Relaxed point defects in Cu2SiZnTe2Se2 (C2)

Each is one defect in a periodic cell, named by the atoms that it adds and removes. Nearby atoms may have rearranged, and its site needn't be the most stable one. Unless it was free, the lattice is the bulk crystal's, which may come from another functional.

One Se vacancy (Cu12Se11Si6Te12Zn6, charge -2), loosely relaxed in r2SCAN+rVV10:
47
Lattice="-8.1885 5.6592 -4.0627 -8.1885 -5.6592 -4.0627 -8.1766 0 8.101" pbc="T T T"
Te -14.228 1.588 -4.172
Te -10.122 1.705 -4.199
Te -10.191 -4.226 -4.072
Si -16.286 0.063 -4.092
Cu -12.108 0.117 -4.112
Si -8.219 0.121 -4.048
Cu -20.435 0.055 -3.919
Cu -6.253 -2.656 -2.236
Zn -10.174 -2.626 -2.058
Cu -14.277 -2.546 -2.061
Se -16.298 -1.212 -2.114
Se -12.24 -1.232 -2.056
Se -8.13 -1.233 -2.122
Cu -10.187 3.055 -2.064
Zn -6.037 3.005 -1.986
Zn -14.227 3.06 -1.995
Se -12.192 4.408 -1.893
Se -8.124 4.364 -1.93
Te -14.312 -4.113 -0.063
Si -12.24 0.019 -0.087
Te -10.178 1.476 -0.084
Si -4.003 -0.209 0.042
Si -20.339 0.049 -0.032
Cu -8.101 0.014 0.031
Cu -16.466 0.082 0.001
Te -10.15 -4.137 0.074
Te -14.299 1.466 0.062
Te -6.016 1.458 0.083
Te -18.473 1.644 0.154
Se -12.18 -1.337 1.795
Se -16.454 4.246 1.846
Se -20.371 -1.26 1.929
Zn -14.307 -2.57 2.036
Zn -10.14 3.006 2.035
Cu -14.326 3.156 2.046
Cu -10.108 -2.652 2.121
Cu -18.365 -2.626 2.053
Se -8.129 -1.269 2.12
Se -16.377 -1.244 2.125
Se -12.222 4.346 2.133
Cu -12.283 -0.109 3.857
Cu -16.351 5.518 3.931
Te -14.316 -4.297 3.983
Te -14.259 1.495 3.98
Si -8.12 -0.019 4.113
Te -10.22 1.42 4.116
Zn -12.351 -1.309 5.888

One Se vacancy (Cu12Se11Si6Te12Zn6, charge -1, atomic moments summing to 0.6 μB), loosely relaxed in r2SCAN+rVV10:
47
Lattice="-8.1885 5.6592 -4.0627 -8.1885 -5.6592 -4.0627 -8.1766 0 8.101" pbc="T T T"
Te -10.109 1.673 -4.21
Te -10.198 -4.216 -4.087
Si -16.289 0.038 -4.078
Cu -12.088 0.085 -4.094
Si -8.216 0.094 -4.06
Te -14.22 1.534 -4.138
Cu -20.421 -0.001 -3.979
Cu -6.313 -2.712 -2.161
Se -16.313 -1.217 -2.084
Se -8.142 -1.241 -2.112
Cu -10.197 3.051 -2.107
Zn -10.187 -2.639 -2.023
Cu -14.287 -2.518 -2.009
Se -12.236 -1.241 -2.027
Zn -14.242 3.047 -1.998
Zn -6.049 3.054 -1.994
Se -12.2 4.407 -2.029
Se -8.143 4.375 -1.94
Te -14.289 -4.154 -0.071
Si -12.229 0.033 -0.071
Te -10.181 1.504 -0.096
Si -4.062 -0.081 0.002
Cu -8.112 0.023 0.028
Si -20.321 0.059 -0.029
Cu -16.461 0.102 0.01
Te -10.155 -4.172 0.081
Te -14.286 1.477 0.075
Te -6.06 1.515 0.094
Te -18.474 1.683 0.166
Se -12.176 -1.368 1.791
Se -20.366 -1.254 1.921
Se -16.411 4.244 1.881
Zn -14.311 -2.589 2.007
Zn -10.15 2.998 2.045
Cu -10.103 -2.67 2.108
Cu -18.366 -2.608 2.054
Se -8.13 -1.28 2.108
Se -16.365 -1.249 2.104
Cu -14.292 3.128 2.068
Se -12.213 4.358 2.129
Cu -12.24 -0.045 3.78
Cu -16.33 5.556 3.939
Te -14.287 -4.254 4
Te -14.249 1.457 4.025
Si -8.097 -0.051 4.116
Te -10.181 1.411 4.142
Zn -12.437 -1.288 5.883

One Te vacancy (Cu12Se12Si6Te11Zn6, charge -2), relaxed in r2SCAN+rVV10:
47
Lattice="-8.1885 5.6592 -4.0627 -8.1885 -5.6592 -4.0627 -8.1766 0 8.101" pbc="T T T"
Te -14.333 1.615 -4.399
Te -10.186 -4.096 -4.171
Cu -12.303 0.044 -4.125
Si -16.336 0.078 -4.116
Te -10.249 1.575 -4.055
Cu -8.391 5.45 -4.091
Cu -6.138 -2.535 -2.493
Se -16.294 -1.232 -2.172
Se -8.165 -1.224 -2.162
Zn -14.28 3.038 -2.164
Cu -10.205 3.148 -2.063
Se -12.246 4.448 -2.107
Zn -10.216 -2.581 -2.042
Se -12.281 -1.225 -2.025
Se -4.131 -1.236 -1.976
Zn -6.014 3.036 -1.977
Se -8.125 4.388 -1.972
Cu -14.265 -2.609 -1.826
Si -20.984 0.146 -0.098
Te -18.641 1.463 -0.098
Te -14.345 1.467 -0.075
Te -10.216 1.53 -0.099
Cu -12.348 -5.594 0.013
Te -10.218 -4.14 0.045
Cu -16.504 0.015 0.026
Si -12.25 0.022 -0.031
Cu -8.157 0.023 -0.046
Si -4.046 0.053 -0.01
Te -6.097 1.52 0.149
Te -14.341 -4.015 0.304
Se -12.269 -1.319 1.839
Cu -18.37 -2.468 1.944
Se -20.417 -1.23 1.897
Cu -14.232 3.044 1.917
Zn -18.414 3.066 1.895
Se -16.291 4.365 1.89
Zn -10.195 3.092 1.994
Se -12.248 4.36 2.026
Cu -10.186 -2.527 2.064
Se -16.314 -1.261 2.117
Se -8.142 -1.233 2.098
Zn -14.142 -2.88 3.242
Cu -12.271 -0.02 3.925
Si -16.402 0.073 3.975
Si -8.096 0.098 4.047
Te -14.322 1.531 3.97
Te -10.201 1.504 4.067

One Te vacancy (Cu12Se12Si6Te11Zn6, charge -1, atomic moments summing to 0.7 μB), relaxed in r2SCAN+rVV10:
47
Lattice="-8.1885 5.6592 -4.0627 -8.1885 -5.6592 -4.0627 -8.1766 0 8.101" pbc="T T T"
Te -14.333 1.603 -4.393
Te -10.252 -4.078 -4.192
Cu -12.314 0.024 -4.145
Si -16.348 0.08 -4.121
Cu -8.481 5.459 -4.078
Te -10.25 1.538 -4.042
Cu -6.136 -2.597 -2.526
Se -8.141 -1.261 -2.169
Se -16.309 -1.234 -2.182
Zn -14.281 3.04 -2.164
Cu -10.225 3.133 -2.062
Se -12.251 4.446 -2.125
Zn -10.232 -2.579 -2.042
Se -4.132 -1.27 -2.008
Se -12.291 -1.221 -2.005
Zn -6.039 3.058 -1.988
Se -8.149 4.392 -1.979
Cu -14.28 -2.593 -1.834
Cu -8.166 0.012 -0.054
Si -20.797 0.268 -0.088
Te -18.484 1.457 -0.09
Te -14.323 1.489 -0.053
Te -10.225 1.528 -0.083
Cu -12.348 -5.596 0.008
Te -10.225 -4.136 0.041
Si -12.259 0.014 -0.006
Si -4.093 0.046 -0.033
Cu -16.385 -0.045 0.062
Te -6.124 1.533 0.137
Te -14.342 -4.018 0.283
Se -20.432 -1.192 1.842
Cu -18.369 -2.443 1.926
Se -12.262 -1.329 1.878
Zn -18.398 3.059 1.93
Cu -14.25 3.071 1.943
Se -16.3 4.391 1.913
Zn -10.224 3.118 2.005
Cu -10.179 -2.527 2.062
Se -8.138 -1.226 2.105
Se -12.29 4.429 2.069
Se -16.278 -1.315 2.155
Zn -14.203 -2.972 3.118
Cu -12.266 -0.016 3.944
Si -16.38 0.07 3.997
Te -14.313 1.534 3.976
Si -8.111 0.104 4.053
Te -10.21 1.519 4.065

One Zn vacancy (Cu12Se12Si6Te12Zn5, charge -2), loosely relaxed in r2SCAN+rVV10:
47
Lattice="-8.1885 5.6592 -4.0627 -8.1885 -5.6592 -4.0627 -8.1766 0 8.101" pbc="T T T"
Te -14.313 1.494 -4.123
Cu -8.308 -5.581 -4.04
Si -8.153 0.009 -3.996
Si -16.436 0.099 -4.033
Te -10.219 1.49 -4.016
Te -10.315 -4.027 -3.926
Cu -12.281 -0.04 -3.926
Se -8.276 -1.362 -2.19
Se -12.257 4.434 -2.154
Cu -14.286 -2.508 -2.052
Se -16.354 -1.266 -2.116
Zn -14.309 3.089 -2.072
Cu -6.19 -2.509 -2.011
Se -4.125 -1.273 -1.97
Cu -10.24 3.105 -2.035
Zn -6.152 3.08 -1.994
Se -12.215 -1.34 -1.875
Se -8.214 4.42 -1.92
Te -10.147 -4.008 -0.17
Te -14.306 -4.149 -0.087
Si -12.331 0.025 -0.068
Cu -8.194 -0.043 -0.131
Si -4.032 0.089 -0.052
Te -18.431 1.527 -0.122
Te -10.26 1.5 -0.062
Cu -12.151 -5.561 -0.013
Si -20.469 0.044 -0.009
Cu -16.366 0.018 -0.01
Te -6.155 1.481 0.047
Te -14.341 1.561 0.043
Cu -10.254 -2.603 1.915
Se -20.423 -1.256 1.935
Se -12.276 -1.236 1.923
Se -16.378 4.429 1.94
Zn -14.318 -2.611 2.025
Zn -18.42 3.043 2
Zn -10.223 3.047 2.031
Cu -14.327 3.151 2.026
Cu -18.387 -2.604 2.114
Se -16.371 -1.239 2.1
Se -8.223 -1.248 2.092
Se -12.279 4.43 2.082
Cu -12.281 0.021 4.042
Si -8.176 0.049 4.042
Te -14.32 1.552 3.989
Te -14.343 -4.166 4.117
Te -10.219 1.523 4.143

One Zn vacancy (Cu12Se12Si6Te12Zn5, charge -1, atomic moments summing to 0.8 μB), loosely relaxed in r2SCAN+rVV10:
47
Lattice="-8.1885 5.6592 -4.0627 -8.1885 -5.6592 -4.0627 -8.1766 0 8.101" pbc="T T T"
Te -14.32 1.509 -4.123
Cu -8.258 -5.617 -4.048
Si -8.158 0.015 -3.999
Si -16.43 0.096 -4.042
Te -10.223 1.494 -4.014
Te -10.258 -4.066 -3.925
Cu -12.291 -0.027 -3.929
Se -8.28 -1.361 -2.194
Cu -14.299 -2.49 -2.056
Se -16.365 -1.253 -2.119
Zn -14.33 3.082 -2.056
Se -12.262 4.41 -2.13
Cu -6.183 -2.482 -2.012
Se -4.107 -1.259 -1.953
Cu -10.238 3.093 -2.023
Zn -6.14 3.072 -2.002
Se -12.219 -1.338 -1.894
Se -8.216 4.411 -1.922
Te -10.183 -4.008 -0.222
Te -14.314 -4.135 -0.094
Si -12.319 0.029 -0.08
Cu -8.188 -0.045 -0.142
Te -18.424 1.535 -0.138
Cu -12.172 -5.568 -0.028
Si -20.464 0.049 -0.016
Cu -16.365 0.018 -0.011
Si -4.05 0.077 -0.008
Te -10.25 1.495 -0.049
Te -14.337 1.552 0.045
Te -6.153 1.488 0.051
Cu -10.266 -2.594 1.897
Se -20.428 -1.243 1.932
Se -12.277 -1.242 1.913
Zn -14.326 -2.61 2.02
Zn -18.411 3.042 2.003
Cu -14.318 3.141 2.025
Zn -10.229 3.052 2.042
Se -16.364 4.419 1.953
Cu -18.4 -2.594 2.135
Se -16.378 -1.239 2.1
Se -8.239 -1.239 2.094
Se -12.284 4.437 2.077
Cu -12.28 0.004 4.034
Te -14.316 1.544 3.988
Te -14.328 -4.147 4.12
Si -8.17 0.054 4.06
Te -10.232 1.517 4.166

One Si vacancy (Cu12Se12Si5Te12Zn6, charge -4), loosely relaxed in r2SCAN+rVV10:
47
Lattice="-8.1885 5.6592 -4.0627 -8.1885 -5.6592 -4.0627 -8.1766 0 8.101" pbc="T T T"
Te -10.244 -4.057 -4.122
Si -16.363 0.027 -4.107
Te -14.284 1.446 -4.116
Cu -12.156 0.091 -4.013
Te -10.052 1.414 -3.997
Se -16.351 -1.263 -2.152
Zn -6.032 3.029 -2.217
Se -8.133 -1.163 -2.068
Zn -14.315 3.034 -2.054
Cu -10.257 3.072 -2.146
Se -12.276 4.414 -2.144
Cu -14.287 -2.545 -2.03
Zn -10.038 -2.495 -1.953
Se -8.201 4.389 -1.967
Cu -6.222 -2.515 -1.925
Se -12.258 -1.256 -1.921
Se -4.154 -1.204 -1.935
Te -14.316 -4.193 -0.092
Te -10.233 1.553 -0.075
Te -10.236 -4.191 0.033
Cu -16.39 -0.034 -0.032
Cu -8.165 -0.033 0.01
Si -20.453 0.092 -0.013
Si -12.275 0.061 -0.001
Si -4.091 0.1 -0.007
Te -18.423 1.581 -0.041
Te -6.129 1.577 0.023
Cu -12.277 5.629 -0.015
Te -14.328 1.532 0.062
Cu -18.33 -2.54 1.906
Zn -14.487 -2.54 1.923
Se -12.291 -1.281 1.898
Se -20.385 -1.207 1.914
Se -16.367 4.367 1.943
Cu -10.239 -2.559 2
Se -16.398 -1.216 2
Zn -10.23 3.045 2.049
Se -8.195 -1.259 2.113
Cu -14.288 3.076 2.136
Se -12.28 4.421 2.113
Zn -18.521 3.011 2.233
Cu -16.37 -5.61 4.034
Cu -12.42 0.081 4.006
Te -14.508 1.433 3.994
Te -14.308 -4.08 4.092
Si -8.195 0.022 4.084
Te -10.288 1.426 4.076

One Si vacancy (Cu12Se12Si5Te12Zn6, charge -3, atomic moments summing to 0.7 μB), loosely relaxed in r2SCAN+rVV10:
47
Lattice="-8.1885 5.6592 -4.0627 -8.1885 -5.6592 -4.0627 -8.1766 0 8.101" pbc="T T T"
Cu -8.189 -5.604 -4.064
Te -10.236 -4.064 -4.13
Si -16.33 0.029 -4.086
Te -14.25 1.474 -4.113
Cu -12.108 0.066 -4.049
Te -10.001 1.464 -3.972
Zn -6.056 3.021 -2.204
Se -16.335 -1.27 -2.144
Se -8.155 -1.167 -2.067
Cu -10.24 3.099 -2.096
Se -12.26 4.406 -2.138
Cu -14.281 -2.555 -2.036
Zn -10.046 -2.52 -1.959
Zn -14.314 3.046 -2.039
Se -8.189 4.408 -1.957
Cu -6.225 -2.498 -1.936
Se -12.252 -1.256 -1.931
Se -4.147 -1.225 -1.934
Te -14.326 -4.193 -0.092
Te -10.225 1.54 -0.063
Cu -16.391 -0.033 -0.032
Cu -8.166 -0.043 0.011
Si -20.465 0.1 -0.012
Si -12.282 0.067 -0.014
Si -4.076 0.099 -0.005
Te -18.422 1.572 -0.045
Te -6.122 1.556 0.021
Cu -12.265 5.634 -0.019
Te -10.214 -4.184 0.051
Te -14.332 1.534 0.061
Cu -18.336 -2.562 1.892
Zn -14.508 -2.536 1.921
Se -12.32 -1.274 1.889
Se -20.396 -1.23 1.904
Se -16.344 4.386 1.943
Cu -10.264 -2.541 2.013
Se -16.429 -1.215 1.998
Zn -10.231 3.06 2.042
Se -8.204 -1.264 2.113
Se -12.289 4.422 2.119
Zn -18.468 3.035 2.181
Cu -14.287 3.068 2.154
Cu -12.461 0.044 4.012
Te -14.598 1.421 3.993
Te -14.315 -4.069 4.088
Si -8.202 0.02 4.072
Te -10.31 1.417 4.061

One interstitial Se atom (Cu12Se13Si6Te12Zn6, charge -2), loosely relaxed in r2SCAN+rVV10:
49
Lattice="-8.1885 5.6592 -4.0627 -8.1885 -5.6592 -4.0627 -8.1766 0 8.101" pbc="T T T"
Te -10.342 -3.679 -4.267
Te -10.412 1.028 -4.11
Cu -12.511 -0.335 -3.972
Si -8.206 -0.006 -4.023
Te -14.262 1.507 -4.033
Si -16.239 -0.003 -3.817
Se -9.84 4.363 -3.822
Cu -10.699 2.775 -2.235
Cu -14.328 -2.568 -2.091
Se -8.07 -1.244 -2.063
Se -4.224 -1.208 -2.063
Zn -10.111 -2.564 -1.977
Cu -6.121 -2.638 -1.998
Zn -14.511 3.087 -2.005
Se -12.5 4.355 -2
Zn -6.034 2.992 -1.903
Se -12.265 -1.344 -1.773
Se -16.296 -1.208 -1.832
Se -8.047 4.179 -1.368
Te -14.305 -4.111 -0.109
Si -20.496 0.091 -0.07
Cu -8.083 0.144 -0.07
Te -10.198 1.571 -0.118
Cu -12.272 -5.631 -0.012
Te -10.152 -4.22 0.035
Si -3.712 -0.117 0.029
Si -12.258 0.081 0.044
Te -18.475 1.614 -0.016
Te -5.914 1.411 0.09
Te -14.316 1.536 0.086
Cu -16.432 0.117 0.151
Se -16.295 4.44 1.558
Cu -18.303 -2.329 1.715
Se -20.446 -1.262 1.778
Se -8.331 -1.221 1.891
Zn -14.256 -2.645 2.032
Cu -10.293 -2.605 1.984
Se -12.258 -1.217 1.984
Zn -10.156 3.119 1.981
Cu -14.273 3.208 1.98
Se -16.24 -1.24 2.11
Se -12.245 4.449 2.065
Zn -18.499 3.128 2.185
Si -8.158 0.089 3.801
Cu -12.402 0.125 4.017
Te -10.24 1.523 4.013
Te -14.456 1.643 3.98
Te -14.408 -4.204 4.104
Cu -8.363 0.361 7.509

One interstitial Se atom (Cu12Se13Si6Te12Zn6, charge -1, atomic moments summing to 0.7 μB), relaxed in r2SCAN+rVV10:
49
Lattice="-8.1885 5.6592 -4.0627 -8.1885 -5.6592 -4.0627 -8.1766 0 8.101" pbc="T T T"
Te -10.339 -3.746 -4.271
Te -10.358 1.139 -4.087
Cu -12.442 -0.262 -3.988
Si -8.174 0 -4.006
Te -14.271 1.508 -4.022
Se -9.915 4.387 -3.885
Si -16.254 -0.004 -3.826
Cu -10.56 2.875 -2.189
Cu -14.322 -2.574 -2.076
Se -8.089 -1.262 -2.062
Se -4.271 -1.204 -2.084
Cu -6.143 -2.651 -1.985
Zn -10.121 -2.599 -1.984
Zn -14.472 3.079 -1.984
Se -12.465 4.375 -1.974
Se -16.303 -1.236 -1.863
Zn -6.034 3.004 -1.883
Se -12.263 -1.346 -1.829
Se -8.038 4.258 -1.47
Te -14.308 -4.101 -0.086
Cu -8.113 0.11 -0.062
Te -10.221 1.538 -0.101
Cu -12.28 -5.619 0.024
Te -10.157 -4.218 0.043
Si -3.805 -0.111 0.011
Si -20.485 0.081 -0.044
Si -12.278 0.052 0.015
Te -18.466 1.594 -0.038
Cu -16.43 0.087 0.131
Te -5.964 1.408 0.103
Te -14.32 1.515 0.088
Se -16.292 4.401 1.564
Cu -18.303 -2.357 1.73
Se -20.42 -1.258 1.832
Se -8.3 -1.227 1.928
Cu -10.277 -2.593 1.979
Se -12.256 -1.228 1.962
Zn -10.174 3.115 1.984
Cu -14.262 3.185 1.984
Zn -14.264 -2.633 2.055
Se -16.257 -1.232 2.126
Zn -18.543 3.144 2.093
Se -12.252 4.441 2.092
Si -8.156 0.095 3.825
Cu -12.405 0.119 3.989
Te -10.245 1.513 4.014
Te -14.439 1.652 3.997
Te -14.4 -4.209 4.117
Cu -8.351 0.327 7.488

One interstitial Te atom (Cu12Se12Si6Te13Zn6, charge -2), loosely relaxed in r2SCAN+rVV10:
49
Lattice="-8.1885 5.6592 -4.0627 -8.1885 -5.6592 -4.0627 -8.1766 0 8.101" pbc="T T T"
Se -12.068 -1.198 -5.883
Si -16.328 0.091 -4.125
Te -14.307 1.591 -4.115
Te -10.204 -4.219 -4.048
Te -10.198 1.657 -3.951
Cu -12.218 0.146 -3.89
Se -16.313 -1.291 -2.281
Se -12.246 4.392 -2.298
Cu -14.277 -2.563 -2.076
Se -8.305 -1.14 -2.135
Zn -5.953 3.226 -2.121
Zn -10.267 -2.612 -2.023
Se -4.166 -1.144 -2.007
Se -8.106 4.479 -2.001
Se -12.287 -1.249 -1.948
Zn -14.3 3.032 -1.946
Cu -10.119 3.163 -1.918
Cu -6.259 -2.237 -1.759
Te -21.629 -0.35 -1.079
Cu -16.876 -0.089 -0.152
Te -14.325 -4.069 -0.07
Si -4.122 0.113 -0.075
Te -14.542 1.214 -0.109
Cu -8.118 0.025 -0.043
Si -12.248 0.12 -0.049
Te -10.149 1.495 -0.005
Te -6.135 1.592 -0.04
Te -18.54 1.813 -0.035
Te -10.231 -4.153 0.072
Si -19.415 -0.593 0.068
Se -12.306 3.704 1.02
Cu -14.535 2.922 1.774
Cu -10.184 -2.436 1.931
Se -12.255 -1.215 1.862
Se -16.421 4.476 1.869
Cu -18.35 -2.655 2.119
Zn -14.386 -2.491 2.058
Se -8.128 -1.212 2.059
Se -16.464 -1.149 2.06
Zn -18.471 3.186 2.083
Zn -10.335 3.454 2.34
Cu -4.091 0.055 3.817
Te -14.327 1.577 3.92
Cu -16.205 -5.528 4.022
Cu -12.291 0.048 3.958
Si -16.391 0.122 4.01
Si -8.177 0.085 3.996
Te -10.215 1.513 4.094
Te -14.471 -3.674 4.296

One interstitial Te atom (Cu12Se12Si6Te13Zn6, charge -1, atomic moments summing to 0.7 μB), loosely relaxed in r2SCAN+rVV10:
49
Lattice="-8.1885 5.6592 -4.0627 -8.1885 -5.6592 -4.0627 -8.1766 0 8.101" pbc="T T T"
Se -12.149 -1.206 -5.824
Te -14.316 1.595 -4.152
Te -10.213 -4.185 -4.097
Si -16.337 0.097 -4.147
Te -10.208 1.648 -3.954
Cu -12.236 0.161 -3.858
Se -16.278 -1.24 -2.265
Se -12.24 4.402 -2.296
Cu -14.272 -2.553 -2.08
Zn -10.253 -2.595 -2.058
Se -8.282 -1.139 -2.133
Zn -6.006 3.155 -2.057
Se -4.14 -1.156 -2.005
Zn -14.293 3.047 -1.999
Se -8.125 4.466 -2.016
Se -12.286 -1.245 -1.939
Cu -10.137 3.155 -1.926
Cu -6.231 -2.249 -1.829
Te -21.626 -0.438 -1.004
Te -14.362 -4.075 -0.077
Cu -16.765 -0.008 -0.144
Si -4.112 0.114 -0.08
Te -14.483 1.292 -0.096
Te -18.575 1.749 -0.057
Te -10.229 -4.135 0.038
Cu -8.177 0.016 -0.012
Si -12.25 0.105 -0.038
Te -10.188 1.522 0.007
Te -6.157 1.55 0.001
Si -19.38 -0.677 0.166
Se -12.224 3.839 1.064
Cu -14.418 2.942 1.819
Cu -10.206 -2.458 1.925
Se -12.273 -1.226 1.871
Se -16.417 4.427 1.864
Zn -14.417 -2.465 2.003
Cu -18.393 -2.603 2.06
Se -8.153 -1.242 2.07
Se -16.478 -1.126 2.053
Zn -18.468 3.136 2.056
Zn -10.253 3.472 2.393
Cu -4.113 0.116 3.759
Te -14.318 1.561 3.944
Cu -16.237 -5.535 4.008
Cu -12.29 0.028 3.96
Si -16.4 0.132 4.012
Si -8.193 0.052 4.005
Te -10.219 1.49 4.088
Te -14.473 -3.686 4.225

One interstitial Si atom (Cu12Se12Si7Te12Zn6, charge +4), loosely relaxed in r2SCAN+rVV10:
49
Lattice="-8.1885 5.6592 -4.0627 -8.1885 -5.6592 -4.0627 -8.1766 0 8.101" pbc="T T T"
Cu -16.193 0.049 -8.005
Si -14.348 0.321 -6.134
Te -10.187 -4.214 -4.066
Cu -12.407 0.029 -4.123
Si -8.22 0.008 -4.038
Te -10.279 1.457 -4.049
Si -16.52 0.04 -3.831
Te -14.428 1.564 -3.831
Cu -6.135 -2.882 -2.071
Se -8.094 -1.366 -2.141
Cu -10.254 2.995 -2.083
Se -12.136 4.433 -2.11
Cu -14.264 -2.566 -1.983
Zn -10.213 -2.591 -2.03
Se -16.352 -1.361 -2.025
Se -12.267 -1.261 -2.006
Zn -6.145 2.729 -2.015
Se -4.177 -1.369 -1.934
Se -8.097 4.4 -1.796
Zn -14.268 3.483 -1.638
Si -20.303 0.068 -0.285
Cu -8.13 -0.086 -0.064
Si -12.196 0.109 -0.119
Te -10.109 1.506 -0.091
Te -18.349 1.59 -0.126
Cu -12.277 -5.646 -0.012
Te -14.335 -4.147 -0.014
Cu -16.385 0.006 -0.027
Si -4.059 -0.016 -0.027
Te -14.321 1.481 -0.036
Te -10.291 -4.101 0.081
Te -6.101 1.433 0.153
Zn -14.375 -2.156 1.617
Se -20.619 -1.194 1.793
Se -12.222 -1.136 1.855
Cu -14.359 3.105 1.933
Cu -10.22 -2.461 1.997
Zn -10.22 2.968 2.031
Zn -18.408 3.073 2.017
Se -12.268 4.313 1.982
Se -16.358 4.412 1.975
Cu -18.36 -2.677 2.09
Se -16.522 -1.205 2.076
Se -8.23 -1.144 2.185
Te -14.196 -4.062 3.723
Te -14.374 1.478 3.883
Cu -12.36 -0.055 4.124
Te -10.368 1.515 4.147
Si -8.267 0.124 4.156

One interstitial Si atom (Cu12Se12Si7Te12Zn6, charge +3, atomic moments summing to 0.7 μB), relaxed in r2SCAN+rVV10:
49
Lattice="-8.1885 5.6592 -4.0627 -8.1885 -5.6592 -4.0627 -8.1766 0 8.101" pbc="T T T"
Cu -16.206 0.038 -7.989
Si -14.316 0.286 -6.12
Cu -12.428 0.03 -4.153
Te -10.187 -4.203 -4.075
Si -8.215 0.025 -4.038
Te -10.288 1.46 -4.038
Si -16.522 0.033 -3.902
Te -14.454 1.606 -3.854
Cu -6.13 -2.822 -2.067
Se -16.36 -1.331 -2.056
Se -8.112 -1.342 -2.142
Cu -10.302 3.008 -2.068
Se -12.187 4.439 -2.108
Zn -10.228 -2.582 -2.035
Cu -14.282 -2.545 -2.024
Se -12.282 -1.239 -2.008
Zn -6.145 2.841 -2.023
Se -4.149 -1.341 -1.935
Se -8.228 4.338 -1.832
Zn -14.295 3.386 -1.701
Si -20.306 0.034 -0.206
Te -14.34 -4.137 -0.062
Cu -8.141 -0.063 -0.061
Si -12.217 0.097 -0.093
Te -10.142 1.5 -0.09
Te -18.353 1.575 -0.108
Cu -12.293 -5.638 -0.002
Cu -16.378 0.001 -0.024
Si -4.068 0.008 -0.024
Te -14.319 1.482 0.016
Te -10.299 -4.096 0.076
Te -6.11 1.458 0.115
Zn -14.343 -2.233 1.664
Se -20.446 -1.309 1.815
Se -12.214 -1.155 1.875
Cu -10.221 -2.483 2.013
Zn -10.221 2.978 2.023
Zn -18.391 3.072 2.029
Cu -14.344 3.112 1.97
Se -12.266 4.333 2.01
Se -16.346 4.42 1.971
Cu -18.347 -2.661 2.07
Se -16.472 -1.219 2.087
Se -8.226 -1.166 2.163
Te -14.189 -4.059 3.76
Te -14.361 1.489 3.916
Cu -12.337 -0.039 4.111
Si -8.241 0.106 4.128
Te -10.323 1.504 4.132

One interstitial Si atom (Cu12Se12Si7Te12Zn6, charge +1, atomic moments summing to 0.6 μB), relaxed in r2SCAN+rVV10:
49
Lattice="-8.1885 5.6592 -4.0627 -8.1885 -5.6592 -4.0627 -8.1766 0 8.101" pbc="T T T"
Si -12.395 1.569 -5.95
Te -10.244 -4.147 -4.081
Si -16.468 -0.017 -4.074
Cu -12.272 0.032 -4.103
Cu -8.255 5.616 -4.063
Te -14.441 1.513 -4.023
Te -10.124 1.507 -3.964
Cu -6.096 -2.622 -2.084
Se -16.373 -1.281 -2.13
Se -8.127 -1.294 -2.074
Se -12.241 4.428 -2.121
Zn -10.223 -2.587 -2.014
Cu -14.307 -2.503 -2.009
Se -12.278 -1.217 -1.969
Se -4.116 -1.106 -1.971
Zn -6.181 2.986 -1.982
Cu -10.247 3.124 -2.008
Se -8.207 4.387 -1.964
Zn -14.289 3.155 -1.936
Te -18.327 1.541 -0.162
Te -14.301 -4.128 -0.071
Te -10.219 1.541 -0.055
Cu -16.319 0.001 -0.038
Cu -8.204 -0.001 -0.008
Si -12.255 0.088 -0.025
Si -4.127 0.117 0.026
Te -10.272 -4.151 0.058
Te -14.307 1.529 0.063
Te -6.188 1.518 0.115
Cu -12.299 5.633 0.059
Si -20.469 0.157 0.182
Zn -14.326 -2.505 1.939
Se -12.238 -1.232 1.9
Se -16.33 4.417 1.903
Cu -10.207 -2.498 1.983
Se -20.429 -1.456 1.985
Zn -18.362 3.083 1.962
Zn -10.299 3.103 2.035
Cu -14.279 3.164 2.019
Cu -18.344 -2.601 2.055
Se -16.395 -1.223 2.093
Se -8.183 -1.229 2.105
Se -12.3 4.472 2.208
Te -14.457 -4.125 3.955
Cu -12.245 0.075 3.975
Si -8.168 0.085 4.039
Te -14.301 1.547 3.977
Si -16.274 0.009 4.074
Te -10.197 1.539 4.103

Se in place of one Cu atom (Cu11Se13Si6Te12Zn6, charge +3), loosely relaxed in r2SCAN+rVV10:
48
Lattice="-8.1885 5.6592 -4.0627 -8.1885 -5.6592 -4.0627 -8.1766 0 8.101" pbc="T T T"
Cu -16.325 0.022 -8.096
Te -10.287 1.343 -4.215
Te -10.214 -4.168 -4.132
Te -14.326 1.526 -4.127
Cu -12.371 -0.089 -4.043
Si -16.363 0.075 -4.013
Se -10.292 3.033 -2.262
Se -8.166 -1.291 -2.081
Se -16.307 -1.225 -2.094
Se -12.54 4.522 -2.085
Zn -10.218 -2.636 -2.024
Cu -14.305 -2.525 -2.045
Cu -6.125 -2.549 -2.018
Zn -14.502 3.021 -2.041
Zn -5.965 3.019 -2.033
Se -7.933 4.498 -1.951
Se -12.269 -1.267 -1.947
Se -4.14 -1.237 -1.941
Te -14.349 -4.124 -0.1
Te -18.39 1.535 -0.063
Cu -12.339 -5.636 0.039
Te -10.259 -4.186 0.046
Cu -16.356 0.014 0.027
Si -12.338 0.019 -0.008
Cu -8.17 0.002 -0.019
Si -20.445 0.08 0.006
Si -4.119 0.099 -0.034
Te -14.33 1.54 0.062
Te -10.207 1.465 0.098
Te -6.151 1.543 0.052
Se -20.335 -1.26 1.92
Se -12.28 -1.261 1.93
Zn -18.411 3.196 1.94
Se -16.339 4.45 1.912
Cu -18.357 -2.624 1.971
Zn -14.317 -2.617 2
Cu -10.289 -2.584 2.019
Cu -14.349 3.136 2.029
Se -16.381 -1.269 2.108
Se -8.302 -1.248 2.085
Zn -10.228 3.25 2.079
Se -12.335 4.438 2.133
Cu -12.297 -0.013 4.043
Si -8.199 0.067 4.016
Te -14.319 1.526 3.968
Te -10.268 1.508 4.021
Te -14.292 -4.115 4.106
Si -16.266 -0.039 4.081
